Relaxed surfaces of V2Mo3O12 (Pbcn)

Miller indices refer to the conventional cell with roughly a = 12.8 Å, b = 9.2 Å, c = 9.3 Å. A slab's termination, or an adsorbate's site, needn't be the most stable one. Unless it was free, the lattice is the bulk crystal's, which may come from another functional.

A (100) slab (12 Mo, 48 O and 8 V atoms), relaxed in r2SCAN+U:
68
Lattice="9.309 0 0 0 9.3849 0 0 0 27.2417" pbc="T T F"
O 2.988 0.178 7.319
O 6.302 4.895 7.281
O 3.298 2.907 8.127
O 5.954 7.618 8.124
O 5.491 0.937 8.477
Mo 3.701 1.178 8.477
Mo 5.62 5.875 8.476
O 3.842 5.598 8.55
V 6.862 9.093 8.947
V 2.436 4.392 8.972
O 0.829 3.165 9.162
O 8.413 7.83 9.158
O 8.16 1.112 9.323
O 1.163 5.826 9.273
O 3.073 0.74 10.083
O 6.316 5.431 10.053
Mo 0.22 6.991 10.233
Mo 9.083 2.3 10.267
O 2.899 4.055 10.819
O 6.329 8.795 10.796
O 1.278 8.145 11.022
O 8.005 3.422 11.085
O 0.781 1.488 11.472
O 8.589 6.149 11.467
V 2.317 0.275 11.836
V 7.002 4.974 11.832
O 5.423 3.801 12.166
O 3.843 8.447 12.191
Mo 3.684 3.55 12.327
Mo 5.599 8.257 12.312
O 3.368 1.841 12.604
O 5.982 6.556 12.564
O 7.691 4.53 13.614
O 1.575 9.203 13.589
O 6.228 9.23 13.644
O 3.06 4.517 13.667
O 7.972 1.818 14.644
O 1.337 6.514 14.678
Mo 8.32 3.534 14.93
Mo 0.958 8.226 14.924
O 0.742 3.761 15.076
O 8.531 8.435 15.062
V 6.956 0.289 15.415
V 2.335 4.967 15.43
O 5.384 1.537 15.796
O 3.951 6.166 15.793
O 3.297 3.442 16.207
O 5.939 8.189 16.191
O 7.565 4.044 16.449
O 1.709 8.767 16.438
Mo 4.404 2.328 17.016
Mo 4.894 7.013 17.002
O 7.673 0.738 17.165
O 1.658 5.424 17.191
O 5.864 5.862 17.949
O 3.504 1.123 17.968
O 5.468 3.21 18.107
O 3.786 7.837 18.094
V 7.093 4.393 18.297
V 2.212 9.091 18.276
O 0.811 0.922 18.718
O 8.513 5.587 18.728
Mo 8.337 1.167 18.764
Mo 0.983 5.867 18.781
O 7.955 2.899 19.126
O 1.325 7.611 19.119
O 7.639 0.164 19.927
O 1.693 4.894 19.962

A (100) slab with H2O added as an adsorbate (2 H, 12 Mo, 49 O and 8 V atoms), relaxed in r2SCAN+U with the first 20 atoms held:
71
Lattice="9.309 0 0 0 9.3849 0 0 0 27.2417" pbc="T T F"
O 2.885 0.18 6.095
O 6.324 4.832 6.058
O 3.308 2.895 6.906
O 6.018 7.562 6.867
O 5.442 0.856 7.194
Mo 3.662 1.153 7.234
Mo 5.635 5.835 7.228
O 3.849 5.584 7.292
V 2.422 4.395 7.71
V 6.87 9.085 7.683
O 0.813 3.189 7.888
O 8.478 7.902 7.923
O 8.079 1.177 8.056
O 1.177 5.849 8.05
O 6.321 5.41 8.817
O 3.054 0.729 8.853
Mo 9.052 2.333 8.996
Mo 0.25 7.029 9.008
O 6.332 8.763 9.528
O 2.896 4.058 9.561
O 8 3.477 9.833
O 1.335 8.157 9.834
O 0.718 1.494 10.186
O 8.593 6.206 10.213
V 2.311 0.285 10.618
V 6.996 4.988 10.586
O 5.403 3.765 10.916
O 3.893 8.454 10.989
Mo 3.67 3.549 11.064
Mo 5.632 8.247 11.064
O 5.998 6.53 11.33
O 3.313 1.839 11.355
O 7.698 4.534 12.354
O 3.045 4.559 12.375
O 6.305 9.246 12.357
O 1.619 9.257 12.408
O 8.063 1.825 13.372
O 1.321 6.544 13.418
Mo 8.353 3.55 13.666
Mo 0.981 8.263 13.735
O 0.77 3.814 13.816
O 8.552 8.473 13.86
V 6.984 0.348 14.128
V 2.352 5.034 14.116
O 5.448 1.676 14.418
O 3.963 6.222 14.458
O 3.324 3.554 14.923
O 5.891 8.281 14.884
O 7.587 4.027 15.185
O 1.711 8.697 15.273
Mo 4.444 2.4 15.662
Mo 4.908 7.053 15.679
O 7.592 0.773 15.916
O 1.68 5.522 15.947
O 3.551 1.173 16.524
O 5.932 5.906 16.581
O 3.787 7.799 16.812
O 5.457 3.244 16.869
V 7.036 4.358 17.016
V 2.364 9.145 17.216
O 0.82 0.955 17.29
O 8.53 5.557 17.426
Mo 8.374 1.191 17.465
Mo 0.971 5.762 17.537
O 7.992 2.929 17.848
O 1.287 7.543 18.157
O 1.605 4.63 18.606
O 7.77 0.186 18.687
H 1.671 7.763 19.031
O 2.853 9.298 18.979
H 3.53 0.543 19.247

A (100) slab with H2O added as an adsorbate (2 H, 12 Mo, 49 O and 8 V atoms), relaxed in r2SCAN+U with the first 20 atoms held:
71
Lattice="9.309 0 0 0 9.3849 0 0 0 27.2417" pbc="T T F"
O 2.885 0.18 6.095
O 6.324 4.832 6.058
O 3.308 2.895 6.906
O 6.018 7.562 6.867
O 5.442 0.856 7.194
Mo 3.662 1.153 7.234
Mo 5.635 5.835 7.228
O 3.849 5.584 7.292
V 2.422 4.395 7.71
V 6.87 9.085 7.683
O 0.813 3.189 7.888
O 8.478 7.902 7.923
O 8.079 1.177 8.056
O 1.177 5.849 8.05
O 6.321 5.41 8.817
O 3.054 0.729 8.853
Mo 9.052 2.333 8.996
Mo 0.25 7.029 9.008
O 6.332 8.763 9.528
O 2.896 4.058 9.561
O 8.006 3.477 9.846
O 1.341 8.158 9.819
O 0.722 1.49 10.178
O 8.596 6.21 10.221
V 2.316 0.288 10.595
V 6.998 4.983 10.599
O 5.403 3.758 10.911
O 3.886 8.447 10.975
Mo 3.671 3.543 11.065
Mo 5.625 8.246 11.062
O 5.991 6.533 11.326
O 3.312 1.831 11.354
O 3.06 4.539 12.39
O 7.652 4.544 12.392
O 1.584 9.239 12.356
O 6.274 9.25 12.367
O 7.982 1.84 13.43
O 1.325 6.527 13.387
Mo 8.321 3.564 13.71
Mo 0.961 8.238 13.672
O 0.751 3.781 13.788
O 8.535 8.444 13.8
V 6.971 0.311 14.138
V 2.328 4.994 14.139
O 5.384 1.544 14.528
O 3.924 6.214 14.512
O 3.322 3.482 14.924
O 5.942 8.201 14.888
O 7.625 4.055 15.248
O 1.708 8.743 15.194
Mo 4.396 2.341 15.732
Mo 4.901 7.037 15.708
O 7.663 0.697 15.922
O 1.644 5.432 15.904
O 5.88 5.872 16.621
O 3.456 1.15 16.662
O 3.827 7.869 16.844
O 5.448 3.202 16.862
V 2.229 9.067 17.035
V 7.037 4.395 17.151
O 0.809 0.857 17.507
Mo 8.331 1.118 17.517
O 8.549 5.518 17.53
Mo 1.007 5.826 17.519
O 7.961 2.839 17.885
O 1.344 7.568 17.861
O 7.609 0.133 18.69
O 1.795 4.85 18.662
O 6.314 4.671 19.145
H 5.349 4.689 19.181
H 6.592 3.904 19.662

A (100) slab with H2O added as an adsorbate (2 H, 12 Mo, 49 O and 8 V atoms), relaxed in r2SCAN+U with the first 20 atoms held:
71
Lattice="9.309 0 0 0 9.3849 0 0 0 27.2417" pbc="T T F"
O 2.885 0.18 6.095
O 6.324 4.832 6.058
O 3.308 2.895 6.906
O 6.018 7.562 6.867
O 5.442 0.856 7.194
Mo 3.662 1.153 7.234
Mo 5.635 5.835 7.228
O 3.849 5.584 7.292
V 2.422 4.395 7.71
V 6.87 9.085 7.683
O 0.813 3.189 7.888
O 8.478 7.902 7.923
O 8.079 1.177 8.056
O 1.177 5.849 8.05
O 6.321 5.41 8.817
O 3.054 0.729 8.853
Mo 9.052 2.333 8.996
Mo 0.25 7.029 9.008
O 6.332 8.763 9.528
O 2.896 4.058 9.561
O 8.002 3.477 9.838
O 1.336 8.158 9.828
O 0.718 1.493 10.184
O 8.592 6.207 10.215
V 2.313 0.289 10.609
V 6.994 4.983 10.585
O 5.405 3.755 10.906
O 3.889 8.451 10.981
Mo 3.671 3.551 11.067
Mo 5.626 8.239 11.06
O 5.984 6.522 11.321
O 3.307 1.841 11.358
O 7.675 4.533 12.364
O 3.071 4.562 12.387
O 6.288 9.223 12.373
O 1.611 9.254 12.385
O 7.999 1.827 13.398
O 1.359 6.548 13.431
Mo 8.339 3.546 13.671
Mo 0.988 8.263 13.716
O 0.763 3.779 13.766
O 8.556 8.452 13.827
V 6.979 0.296 14.139
V 2.342 4.998 14.146
O 5.39 1.534 14.492
O 3.947 6.194 14.562
O 3.325 3.472 14.894
O 5.964 8.184 14.92
O 7.615 4.049 15.204
O 1.706 8.767 15.243
Mo 4.41 2.34 15.7
Mo 4.921 7.027 15.751
O 7.652 0.738 15.91
O 1.637 5.39 15.921
O 3.477 1.161 16.642
O 5.893 5.863 16.684
O 5.473 3.206 16.815
O 3.85 7.869 16.875
V 7.094 4.374 17.043
V 2.275 9.094 17.15
O 0.771 0.851 17.503
Mo 8.308 1.129 17.517
O 8.518 5.535 17.534
Mo 0.991 5.815 17.524
O 7.941 2.864 17.875
O 1.333 7.546 17.874
O 7.55 0.137 18.664
O 1.743 4.849 18.695
O 2.982 9.364 19.148
H 3.938 0.105 19.18
H 2.794 8.559 19.645

A (100) slab with NH3 added as an adsorbate (3 H, 12 Mo, 1 N, 48 O and 8 V atoms), relaxed in r2SCAN+U with the first 20 atoms held:
72
Lattice="9.309 0 0 0 9.3849 0 0 0 27.2417" pbc="T T F"
O 2.885 0.18 6.095
O 6.324 4.832 6.058
O 3.308 2.895 6.906
O 6.018 7.562 6.867
O 5.442 0.856 7.194
Mo 3.662 1.153 7.234
Mo 5.635 5.835 7.228
O 3.849 5.584 7.292
V 2.422 4.395 7.71
V 6.87 9.085 7.683
O 0.813 3.189 7.888
O 8.478 7.902 7.923
O 8.079 1.177 8.056
O 1.177 5.849 8.05
O 6.321 5.41 8.817
O 3.054 0.729 8.853
Mo 9.052 2.333 8.996
Mo 0.25 7.029 9.008
O 6.332 8.763 9.528
O 2.896 4.058 9.561
O 8.002 3.477 9.837
O 1.336 8.158 9.829
O 0.718 1.493 10.184
O 8.592 6.207 10.214
V 2.313 0.289 10.61
V 6.993 4.983 10.585
O 5.405 3.755 10.907
O 3.891 8.452 10.982
Mo 3.671 3.552 11.068
Mo 5.627 8.239 11.061
O 5.984 6.522 11.321
O 3.306 1.843 11.359
O 7.675 4.527 12.365
O 3.07 4.567 12.384
O 6.291 9.221 12.374
O 1.613 9.255 12.386
O 8.003 1.822 13.405
O 1.358 6.545 13.431
Mo 8.339 3.543 13.672
Mo 0.989 8.26 13.716
O 0.763 3.779 13.766
O 8.556 8.449 13.828
V 6.98 0.29 14.141
V 2.341 5 14.144
O 5.395 1.533 14.49
O 3.941 6.198 14.575
O 3.331 3.476 14.88
O 5.961 8.183 14.924
O 7.614 4.047 15.206
O 1.709 8.757 15.239
Mo 4.41 2.342 15.691
Mo 4.918 7.031 15.762
O 7.652 0.728 15.918
O 1.633 5.382 15.923
O 3.461 1.173 16.625
O 5.892 5.865 16.693
O 5.468 3.205 16.817
O 3.853 7.875 16.891
V 7.09 4.373 17.041
V 2.282 9.092 17.17
O 0.77 0.868 17.524
Mo 8.304 1.128 17.523
O 8.519 5.526 17.541
Mo 0.991 5.809 17.526
O 7.928 2.86 17.886
O 1.319 7.54 17.864
O 7.563 0.135 18.683
O 1.75 4.841 18.696
N 2.95 0.116 19.173
H 3.92 9.23 19.314
H 2.872 1.11 19.37
H 2.381 8.999 19.847

A (100) slab with NH3 added as an adsorbate (3 H, 12 Mo, 1 N, 48 O and 8 V atoms), relaxed in r2SCAN+U with the first 20 atoms held:
72
Lattice="9.309 0 0 0 9.3849 0 0 0 27.2417" pbc="T T F"
O 2.885 0.18 6.095
O 6.324 4.832 6.058
O 3.308 2.895 6.906
O 6.018 7.562 6.867
O 5.442 0.856 7.194
Mo 3.662 1.153 7.234
Mo 5.635 5.835 7.228
O 3.849 5.584 7.292
V 2.422 4.395 7.71
V 6.87 9.085 7.683
O 0.813 3.189 7.888
O 8.478 7.902 7.923
O 8.079 1.177 8.056
O 1.177 5.849 8.05
O 6.321 5.41 8.817
O 3.054 0.729 8.853
Mo 9.052 2.333 8.996
Mo 0.25 7.029 9.008
O 6.332 8.763 9.528
O 2.896 4.058 9.561
O 8.002 3.477 9.836
O 1.334 8.16 9.829
O 0.718 1.494 10.185
O 8.592 6.207 10.214
V 2.312 0.288 10.611
V 6.995 4.984 10.585
O 5.406 3.756 10.908
O 3.884 8.443 10.971
Mo 3.672 3.552 11.067
Mo 5.621 8.237 11.057
O 5.985 6.522 11.322
O 3.307 1.842 11.359
O 7.686 4.535 12.363
O 3.069 4.57 12.379
O 6.268 9.226 12.373
O 1.622 9.25 12.391
O 8.004 1.823 13.373
O 1.33 6.535 13.413
Mo 8.345 3.539 13.664
Mo 0.976 8.254 13.71
O 0.77 3.769 13.773
O 8.543 8.45 13.796
V 6.983 0.301 14.126
V 2.336 5.015 14.134
O 5.402 1.542 14.491
O 3.917 6.253 14.538
O 3.372 3.522 14.88
O 5.971 8.198 14.933
O 7.606 4.027 15.196
O 1.672 8.735 15.247
Mo 4.411 2.351 15.687
Mo 4.91 7.043 15.741
O 7.688 0.745 15.89
O 1.634 5.386 15.917
O 3.419 1.185 16.579
O 5.863 5.84 16.645
O 5.469 3.175 16.845
O 3.856 7.885 16.885
V 7.078 4.368 17.03
V 2.282 9.087 17.171
Mo 8.305 1.133 17.511
O 8.495 5.544 17.507
Mo 0.973 5.808 17.514
O 0.767 0.84 17.56
O 7.953 2.87 17.866
O 1.323 7.528 17.871
O 7.511 0.154 18.648
O 1.703 4.821 18.687
N 3.021 0.109 19.15
H 4.026 9.366 19.203
H 2.812 1.066 19.411
H 2.589 8.879 19.831

A (100) slab (12 Mo, 48 O and 8 V atoms), relaxed in r2SCAN+U with the first 20 atoms held:
68
Lattice="9.309 0 0 0 9.3849 0 0 0 27.2417" pbc="T T F"
O 2.885 0.18 6.095
O 6.324 4.832 6.058
O 3.308 2.895 6.906
O 6.018 7.562 6.867
O 5.442 0.856 7.194
Mo 3.662 1.153 7.234
Mo 5.635 5.835 7.228
O 3.849 5.584 7.292
V 2.422 4.395 7.71
V 6.87 9.085 7.683
O 0.813 3.189 7.888
O 8.478 7.902 7.923
O 8.079 1.177 8.056
O 1.177 5.849 8.05
O 6.321 5.41 8.817
O 3.054 0.729 8.853
Mo 9.052 2.333 8.996
Mo 0.25 7.029 9.008
O 6.332 8.763 9.528
O 2.896 4.058 9.561
O 8.002 3.477 9.838
O 1.34 8.159 9.821
O 0.72 1.493 10.182
O 8.594 6.209 10.218
V 2.316 0.289 10.599
V 6.995 4.985 10.588
O 5.401 3.759 10.913
O 3.888 8.448 10.976
Mo 3.668 3.548 11.069
Mo 5.625 8.242 11.062
O 5.989 6.527 11.324
O 3.309 1.835 11.356
O 3.061 4.543 12.396
O 7.679 4.534 12.366
O 1.589 9.24 12.363
O 6.275 9.229 12.379
O 7.975 1.83 13.41
O 1.347 6.532 13.41
Mo 8.325 3.548 13.683
Mo 0.974 8.242 13.687
O 0.752 3.769 13.793
O 8.546 8.438 13.812
V 6.969 0.289 14.153
V 2.338 4.985 14.161
O 5.374 1.513 14.541
O 3.938 6.191 14.562
O 3.32 3.466 14.925
O 5.967 8.172 14.924
O 7.592 4.06 15.208
O 1.713 8.76 15.208
Mo 4.4 2.334 15.744
Mo 4.907 7.028 15.757
O 7.68 0.725 15.912
O 1.628 5.416 15.917
O 3.459 1.161 16.695
O 5.867 5.865 16.701
O 5.471 3.204 16.84
O 3.826 7.885 16.856
V 7.086 4.391 17.056
V 2.224 9.087 17.058
O 0.798 0.874 17.515
Mo 8.322 1.145 17.519
O 8.512 5.564 17.514
Mo 0.985 5.842 17.524
O 7.947 2.878 17.867
O 1.346 7.577 17.868
O 7.586 0.153 18.669
O 1.723 4.856 18.679
